Relaxed structures: amorphous Ga90Sn5Zn5 oxide

A learned potential made each cell by melting and quenching, and DFT then relaxed it at 0 K.

A cell of the glass, with its volume free (Ga36O60Sn2Zn2), relaxed in r2SCAN+rVV10:
100
Lattice="10.7317 0 0 0 10.7317 0 0 0 10.7317" pbc="T T T"
Ga 8.2 2.242 0.148
Ga 2.842 3.967 0.134
O 4.187 2.199 0.287
O 7.997 0.372 0.436
Ga 1.116 7.215 0.444
Ga 9.309 9.611 0.379
Ga 5.593 3.585 0.662
Ga 7.397 7.55 0.914
O 0.386 8.962 0.981
O 9.666 3.488 1.127
Ga 9.561 5.387 1.225
O 2.897 7.525 1.154
O 5.601 7.71 1.157
Ga 1.531 10.379 1.222
O 1.991 2.939 1.461
O 6.996 2.828 1.637
O 7.853 5.935 1.718
O 8.635 8.677 1.894
O 0.151 0.731 1.995
Ga 0.291 2.625 2.042
Ga 3.577 1.98 2.06
O 0.281 6.197 2.115
O 2.898 0.203 2.299
O 4.481 3.681 2.318
Ga 4.201 7.829 2.408
O 4.87 1.267 3.289
Ga 6.271 2.458 3.287
Zn 7.039 6.259 3.527
O 5.064 6.419 3.481
Ga 9.178 8.662 3.605
O 4.694 9.016 3.819
Ga 0.397 0.53 3.888
O 2.312 4.57 3.898
Ga 4.226 4.712 3.894
Sn 1.151 6.295 3.885
O 2.648 7.543 3.936
O 0.452 2.402 3.963
Ga 3.835 10.662 4.039
O 7.811 2.183 4.348
O 9.542 10.393 4.291
O 7.682 7.967 4.393
O 5.671 3.722 4.549
O 10.484 7.744 4.63
O 1.898 10.566 4.659
O 7.936 5.147 4.752
Ga 1.299 3.51 5.241
O 0.21 5.073 5.185
Sn 4.313 7.541 5.203
Ga 8.313 0.701 5.285
Ga 7.203 3.544 5.584
O 4.002 5.653 5.616
O 6.735 10.486 5.593
O 4.091 0.068 5.94
Ga 9.292 5.363 5.926
Ga 7.207 8.735 5.99
O 2.98 3.094 6.197
Ga 2.355 10.012 6.37
O 5.955 7.488 6.513
Ga 10.179 8.248 6.458
O 3.214 8.35 6.661
O 9.282 1.152 6.768
O 6.442 2.274 6.818
Ga 5.6 0.595 6.922
O 8.505 3.967 6.874
O 0.635 2.925 6.99
Ga 3.542 4.652 7.024
O 8.694 9.201 6.959
O 0.836 9.119 7.137
O 9.637 6.641 7.224
Ga 2.287 2.158 7.682
O 2.113 5.704 7.657
O 2.02 0.384 7.825
Ga 9.651 2.825 7.783
O 5.192 4.615 7.83
Ga 5.885 6.381 8.087
Ga 8.745 0.117 8.228
Ga 2.726 7.407 8.183
O 4.414 1.598 8.331
Ga 5.813 2.955 8.398
O 6.841 10.724 8.374
O 10.05 4.453 8.877
Ga 1.089 4.76 8.909
Ga 9.083 6.073 8.948
O 4.419 7.167 8.853
Ga 1.055 9.86 8.96
O 2.285 3.32 9.137
O 7.3 6.13 9.145
O 9.095 1.843 9.243
O 1.612 8.097 9.444
O 10.004 10.038 9.387
Ga 3.849 0.712 9.932
O 6.739 3.117 9.932
O 7.783 8.671 10.231
Ga 6.635 10.15 10.166
O 2.075 0.149 10.28
O 1.669 5.447 10.536
O 9.891 6.609 10.545
O 4.886 10.093 10.47
O 4.463 4.855 10.669
Zn 4.325 6.796 10.711

A cell of the glass, with its volume free (Ga36O60Sn2Zn2), relaxed in r2SCAN+rVV10:
100
Lattice="10.7164 0 0 0 10.7164 0 0 0 10.7164" pbc="T T T"
O 9.748 1.601 0.162
Ga 0.385 0.355 0.306
O 9.605 7.214 0.402
Sn 5.549 2.86 0.454
Ga 6.317 10.442 0.578
O 1.652 3.313 0.771
Ga 3.854 8.175 0.831
Ga 3.313 0.655 0.892
Ga 7.971 7.65 0.932
O 4.526 9.965 0.865
O 2.02 8.414 1.008
Ga 0.232 4.574 1.224
O 4.546 4.557 1.191
O 6.973 6.11 1.272
O 10.488 9.655 1.292
O 7.35 3.125 1.483
Ga 8.58 1.724 1.671
O 4.163 2.043 1.699
O 7.458 0.241 2.013
O 1.776 0.486 2
Ga 2.951 3.99 2.012
O 1.635 5.449 2.15
Ga 7.942 4.763 2.171
O 9.701 4.786 2.516
O 4.458 7.532 2.468
Ga 1.155 9.252 2.532
O 7.503 8.169 2.671
Ga 6.132 6.831 2.962
O 9.71 1.837 3.068
O 0.146 7.916 3.417
Ga 7.881 9.799 3.402
Ga 2.164 1.435 3.507
O 2.594 3.229 3.691
O 6.903 5.234 3.68
Ga 0.949 6.252 3.667
O 2.507 9.327 3.791
Ga 3.747 7.992 4.214
O 5.619 2.713 4.523
O 9.336 9.93 4.49
O 2.596 6.553 4.559
O 6.464 9.931 4.635
O 1.03 0.658 4.746
O 3.599 0.929 4.675
O 5.451 7.225 4.752
Zn 6.22 1.037 4.927
Sn 9.848 1.261 4.942
O 10.465 6.008 5.046
Ga 6.123 4.399 5.089
Ga 9.939 8.074 5.07
Ga 3.824 2.763 5.182
Ga 2.517 10.281 5.491
O 7.995 1.583 5.64
O 4.341 4.525 5.57
O 8.158 7.52 5.674
Ga 6.494 8.415 5.68
O 0.296 2.998 5.802
O 3.742 8.965 5.945
Ga 3.215 5.808 6.116
Ga 0.157 4.779 6.349
O 0.039 8.499 6.635
O 6.939 4.81 6.723
O 3.122 2.379 6.954
Ga 8.226 6.181 6.959
O 10.073 0.942 7.073
Ga 1.217 1.914 7.05
O 1.745 5.308 7.131
O 1.71 0.053 7.181
Ga 8.07 1.155 7.458
O 6.094 1.974 7.485
O 3.952 6.667 7.544
O 6.066 8.643 7.458
O 9.566 5.1 7.583
Ga 4.224 8.557 7.716
Ga 10.267 9.876 7.663
Ga 4.404 1.533 8.124
Ga 6.792 3.608 8.14
O 8.354 10.114 8.063
O 4.141 10.476 8.423
O 8.366 2.667 8.521
Ga 2.283 6.521 8.592
O 8.07 7.015 8.614
O 0.885 2.752 8.732
Ga 7.381 8.691 8.74
Ga 2.272 10.145 8.844
O 2.76 8.396 8.892
Zn 9.687 6.088 9.38
O 0.288 9.772 9.407
Ga 9.889 2.907 9.497
O 0.74 6.832 9.49
O 3.015 5.11 9.638
O 3.97 2.464 9.695
Ga 2.348 3.381 9.733
O 6.044 4.289 9.683
O 2.075 0.657 10.229
O 6.373 1.255 10.345
Ga 4.735 5.544 10.264
O 4.843 7.321 10.288
O 9.895 4.446 10.436
O 7.197 8.99 10.56
Ga 0.394 8.224 10.672

A cell of the glass, with its volume free (Ga36O60Sn2Zn2), relaxed in r2SCAN+rVV10:
100
Lattice="10.7557 0 0 0 10.7557 0 0 0 10.7557" pbc="T T T"
O 8.413 10.416 0.012
O 4.802 7.623 0.084
O 1.088 0.86 0.25
O 5.679 4.868 0.205
Ga 9.2 8.671 0.218
Ga 6.21 8.768 0.165
Ga 7.188 3.705 0.596
O 2.913 4.54 0.698
O 8.676 2.338 0.755
O 7.638 7.814 0.874
O 0.205 6.216 1.084
Ga 0.705 9.998 1.111
O 5.832 10.334 1.122
Ga 7.503 0.83 1.211
O 6.182 2.243 1.18
O 2.492 9.415 1.405
O 3.426 1.454 1.542
Ga 4.522 5.603 1.5
O 0.713 3.476 1.599
Ga 4.067 10.471 1.666
Ga 9.646 3.511 1.835
O 8.215 4.721 1.788
Ga 1.583 1.84 1.862
Ga 1.556 5.273 1.881
O 9.877 9.2 1.928
Ga 7.685 6.459 2.125
O 3.071 6.499 2.216
Ga 4.735 2.527 2.281
O 0.542 0.452 2.677
O 5.963 6.369 2.774
O 4.745 4.209 2.92
Sn 2.739 8.21 3.03
O 8 0.762 3.059
O 4.164 9.578 3.289
O 8.879 6.821 3.469
Ga 9.95 8.288 3.473
Ga 9.807 0.937 3.616
O 9.876 2.873 3.601
O 2.131 2.289 3.796
O 1.296 5.158 3.783
O 0.937 7.917 3.832
O 5.003 1.533 3.861
Ga 5.899 5.069 4.179
Ga 6.68 0.921 4.387
Ga 0.838 3.482 4.404
O 7.646 4.575 4.74
O 6.292 9.929 4.755
Ga 3.439 1.621 4.947
O 9.217 9.178 4.923
O 3.233 7.764 4.952
Ga 1.45 6.586 5.13
Ga 4.486 9.246 5.116
Ga 8.718 6.021 5.174
O 9.98 1.005 5.435
Zn 8.893 3.043 5.511
O 4.986 5.532 5.726
Ga 7.487 8.937 5.716
O 7.229 1.987 5.78
O 3.4 10.659 5.791
O 10.387 6.343 5.9
O 7.377 7.121 5.857
O 0.021 3.505 6.028
O 3.599 2.895 6.204
O 2.018 5.509 6.532
Sn 10.064 10.158 6.558
O 5.424 8.624 6.688
O 0.948 9.091 6.676
Ga 3.673 4.67 6.884
Ga 5.809 6.76 6.898
Ga 0.224 4.97 7.176
O 8.133 9.877 7.168
Ga 2.353 10.041 7.274
Ga 6.4 2.216 7.426
O 9.036 4.635 7.541
O 5.104 0.953 7.83
O 5.678 3.817 7.842
Zn 3.446 2.097 8.035
O 2.006 0.849 8.139
Ga 5.234 9.908 8.062
O 4.364 6.241 8.185
O 10.038 0.052 8.489
O 6.79 6.458 8.484
O 3.542 9.243 8.518
O 7.79 1.768 8.609
O 3.147 3.904 8.604
Ga 8.492 5.906 8.823
Ga 9.042 3.156 8.871
Ga 8.161 10.684 8.91
O 0.459 5.352 9.007
O 0.006 2.818 9.097
Ga 5.654 5.093 9.137
Ga 0.578 1.131 9.276
O 6.551 9.558 9.254
Ga 3.709 7.588 9.36
O 9.355 7.308 9.555
O 7.968 4.356 9.802
Ga 2.135 4.851 9.762
O 2.252 6.767 9.936
Ga 0.407 6.983 10.156
O 0.263 8.893 10.424

A cell of the glass, with its volume free (Ga36O60Sn2Zn2), relaxed in r2SCAN+rVV10:
100
Lattice="10.4656 0 0 0 10.4656 0 0 0 10.4656" pbc="T T T"
Ga 2.696 5.034 0.166
Ga 9.769 1.028 0.412
O 3.718 0.125 0.501
O 1.205 1.085 0.528
O 1.88 6.737 0.51
O 9.904 5.405 0.675
O 9.551 7.99 0.67
Ga 7.758 7.613 0.885
Ga 5.919 4.974 1.104
O 6.5 3.215 1.165
Ga 5.353 9.814 1.167
O 9.886 2.723 1.338
O 4.122 4.891 1.355
O 4.189 8.301 1.517
O 1.6 9.177 1.6
Ga 2.418 0.602 1.811
O 7.38 5.973 1.793
O 6.875 8.817 1.93
O 9.325 10.39 1.898
O 1.693 4.575 2.136
Ga 10.337 8.85 2.197
Ga 9.138 5.472 2.357
Zn 1.427 6.428 2.486
Ga 6.352 2.106 2.59
O 5.442 0.52 2.664
O 2.523 2.245 2.727
Ga 0.659 3.027 2.77
Ga 3.338 4.173 3.013
O 10.036 7.032 3.068
Ga 3.514 8.537 3.245
O 4.847 2.991 3.363
O 7.925 2.123 3.479
Ga 9.049 0.614 3.608
O 9.749 4.229 3.552
O 2.879 10.302 3.582
Ga 6.781 8.871 3.759
O 2.378 7.278 3.908
O 0.171 1.554 3.972
Ga 4.006 1.378 4.105
O 4.451 5.422 4.093
O 10.428 9.342 4.108
O 5.041 8.739 4.374
O 7.735 7.521 4.633
O 7.759 10.171 4.603
Ga 8.498 3.435 4.671
O 2.275 4.253 4.729
O 7.021 4.603 4.66
Ga 9.692 7.698 4.9
Ga 1.19 0.229 4.969
Ga 5.308 3.951 5.006
Ga 3.019 6.022 5.198
O 5.455 1.989 5.425
O 2.676 1.531 5.506
O 9.366 5.936 5.711
Ga 7.469 6.051 5.75
Ga 4.876 8.694 6.215
O 2.009 9.526 6.311
O 8.466 2.957 6.396
Ga 2.461 3.282 6.354
Zn 8.009 9.509 6.417
O 3.997 7.128 6.475
O 0.063 0.673 6.598
O 4.216 4.194 6.553
O 1.699 6.231 6.657
O 9.613 8.454 6.656
O 0.68 3.645 6.948
Ga 0.106 5.404 6.989
Ga 5.955 1.399 7.069
O 6.484 8.329 7.092
O 4.706 10.365 7.062
Ga 2.965 0.465 7.216
Ga 9.877 2.269 7.266
O 6.709 5.52 7.341
O 7.519 0.544 7.539
Sn 0.448 9.484 7.791
O 2.843 2.197 7.964
Ga 2.886 6.857 7.977
Ga 5.087 4.486 8.182
O 5.796 2.659 8.447
O 9.744 6.047 8.553
Ga 7.851 5.571 8.835
Ga 5.881 8.162 8.832
O 2.033 10.357 8.847
O 3.539 5.365 8.932
O 1.345 7.89 8.88
O 4.035 8.053 9.033
O 10.29 2.061 9.086
Ga 7.802 10.401 9.243
O 8.496 3.887 9.312
O 9.581 9.924 9.308
Ga 1.717 1.916 9.404
O 7.294 7.225 9.613
O 6.154 4.881 9.728
Ga 7.036 2.88 9.857
O 1.533 3.782 9.944
O 6.232 9.638 9.917
Ga 0.128 6.843 10.064
Ga 10.128 3.751 10.265
O 7.881 1.311 10.435
Sn 2.723 8.806 10.399

A cell of the glass, with its volume free (Ga36O60Sn2Zn2), relaxed in r2SCAN+rVV10:
100
Lattice="10.5178 0 0 0 10.5178 0 0 0 10.5178" pbc="T T T"
O 9.046 0.897 0.182
O 6.679 2.922 0.267
O 2.111 6.258 0.253
Ga 8.895 7.099 0.443
O 1.82 9.289 0.59
Ga 5.858 7.198 0.693
Ga 3.028 7.884 0.734
Sn 8.738 2.844 0.763
O 1.754 1.787 0.855
O 5.128 5.524 0.988
O 9.498 8.842 0.973
Ga 2.955 0.284 1.144
Ga 3.15 3.013 1.107
O 6.588 10.485 1.233
O 10.13 6.072 1.544
Ga 6.27 4.292 1.564
O 4.24 1.635 1.728
O 8.067 4.56 1.701
O 7.404 7.376 1.72
Ga 8.446 10.318 1.725
O 4.576 8.155 1.832
Ga 1.411 5.846 1.947
Ga 0.624 9.052 2.013
O 10.164 3.146 2.183
O 2.713 4.459 2.166
Ga 5.976 1.361 2.404
Ga 0.827 1.724 2.494
O 2.162 7.501 2.502
O 10.278 0.186 2.622
O 7.953 1.631 2.631
O 2.408 0.025 2.913
Ga 9.47 4.863 2.944
O 5.904 3.237 3.005
Ga 3.763 7.645 3.495
Ga 7.709 7.736 3.451
O 8.049 9.559 3.638
O 0.01 8.384 3.659
O 1.832 2.484 3.841
O 0.843 5.372 3.766
O 5.197 0.647 4.008
O 8.765 6.379 4.083
Ga 3.247 1.182 4.2
Sn 2.69 4.305 4.196
Ga 8.525 2.243 4.317
O 4.076 5.959 4.29
Ga 9.769 9.886 4.435
O 6.153 7.815 4.481
O 9.03 3.969 4.589
Ga 0.272 6.906 4.722
Ga 5.779 3.397 4.834
O 3.927 8.953 4.829
Ga 5.72 9.622 4.821
O 4.024 2.928 4.943
O 9.689 1.077 5.145
O 6.481 5.006 5.394
O 7.046 2.217 5.529
O 1.936 7.429 5.451
O 2.139 0.536 5.632
Ga 5.429 6.489 5.645
Ga 8.387 5.383 5.736
Ga 2.328 9.218 5.874
O 2.302 4.699 6.089
O 0.17 9.422 6.186
O 9.879 6.603 6.336
O 6.823 9.972 6.325
Ga 0.504 0.949 6.511
Ga 2.474 6.359 6.914
Ga 7.072 1.18 7.045
O 0.439 2.807 7.042
O 7.079 6.964 6.987
O 4.277 6.929 7.064
O 8.319 4.543 7.45
Ga 2.136 3.452 7.482
O 3.228 9.534 7.526
Ga 10.276 7.983 7.574
Ga 7.306 8.68 7.638
O 3.229 2.101 7.837
O 8.752 1.439 7.853
Ga 9.445 3.21 8.041
O 1.498 7.489 8.107
Ga 4.377 8.364 8.312
O 8.966 9.159 8.319
O 0.822 0.417 8.391
Ga 7.152 5.674 8.413
O 5.982 1.451 8.484
O 5.603 4.702 8.515
O 2.191 5.022 8.504
Ga 2.74 0.518 8.558
O 5.991 9.098 8.806
Ga 9.622 0.248 9.088
Ga 5.492 3.022 9.271
O 9.802 6.771 9.277
Ga 0.963 6.14 9.359
Zn 3.976 5.377 9.729
O 9.733 3.633 9.765
O 7.263 6.755 9.896
O 4.259 7.398 9.874
O 3.812 0.046 10.005
Zn 5.795 0.124 10.013
O 3.897 3.46 10.071

A cell of the glass, with its volume free (Ga36O60Sn2Zn2), relaxed in r2SCAN+rVV10:
100
Lattice="10.3985 0 0 0 10.3985 0 0 0 10.3985" pbc="T T T"
O 0.327 3.735 0.042
O 4.638 5.692 0.066
O 2.619 9.451 0.071
O 6.66 2.371 0.252
O 5.333 8.379 0.286
O 3.054 2.256 0.429
Ga 0.88 10.08 0.403
O 5.083 0.431 0.61
Ga 6.19 6.756 0.558
Ga 9.509 7.036 0.884
Ga 2.402 6.78 1.049
O 9.228 1.642 1.145
O 7.768 7.661 1.077
Ga 4.081 9.418 1.409
O 0.78 7.402 1.641
Ga 9.727 3.516 1.661
Ga 4.461 4.828 1.689
O 2.621 5.066 1.795
O 9.206 5.401 1.965
Ga 6.744 1.966 2.139
O 5.023 3.151 2.1
O 0.859 0.207 2.161
Ga 3.444 1.948 2.217
O 3.424 7.814 2.208
O 5.72 6.058 2.374
O 7.447 0.147 2.529
Ga 9.408 0.34 2.61
O 7.958 3.307 2.592
O 3.562 0.216 2.803
Ga 7.562 8.406 2.752
O 9.358 8.833 2.95
O 0.567 3.274 3.059
O 5.763 8.685 3.31
Ga 0.373 7.705 3.448
Ga 1.941 4.554 3.547
Sn 7.925 5.026 3.581
Ga 4.562 7.186 3.563
O 3.113 2.957 3.731
O 5.907 1.68 3.836
Zn 1.992 10.362 3.913
O 7.867 6.958 4.033
O 0.803 6.027 4.105
Ga 6.182 10.3 4.188
O 9.492 1.165 4.281
Ga 4.923 3.207 4.3
O 3.647 5.509 4.251
O 6.204 4.558 4.668
O 1.152 8.822 4.686
Ga 0.322 2.506 4.802
O 9.053 4.285 5.173
O 3.75 7.89 5.212
O 7.663 9.584 5.27
O 1.675 1.18 5.469
O 1.42 3.986 5.523
Ga 0.107 5.439 5.838
Ga 3.041 6.263 5.826
Ga 7.916 7.807 5.805
O 5.157 10.316 5.798
Ga 8.698 0.632 5.883
O 9.635 7.203 6.019
O 4.639 2.908 6.139
O 6.167 7.218 6.082
Ga 5.856 5.368 6.31
O 7.387 1.87 6.418
Zn 2.744 2.867 6.417
Ga 0.758 8.223 6.381
Ga 4.924 8.602 6.435
O 9.966 2.085 6.651
Ga 5.603 1.465 6.775
O 1.53 6.523 6.772
Ga 8.557 3.385 6.946
O 9.738 9.862 7.122
O 4.223 5.633 7.164
Sn 1.002 0.709 7.405
O 7.198 4.787 7.42
O 9.788 4.874 7.602
O 1.799 9.197 7.606
O 7.937 7.8 7.94
O 2.486 1.839 8.06
O 4.61 8.667 8.233
Ga 8.371 6.058 8.422
O 5.259 0.902 8.472
O 2.155 4.251 8.732
Ga 8.946 9.111 8.743
O 8.287 2.936 8.807
Ga 3.764 5.134 8.923
Ga 2.898 8.457 8.928
O 4.955 3.577 8.985
Ga 0.568 5.075 9.102
O 7.631 10.29 9.315
O 0.483 0.996 9.439
Ga 6.751 3.882 9.352
Ga 5.782 9.768 9.502
O 9.848 6.422 9.58
O 2.46 6.757 9.564
Ga 1.64 2.575 9.662
Ga 4.734 1.951 9.927
O 7.244 5.568 9.898
Ga 8.28 1.515 9.976
O 9.965 8.916 10.23
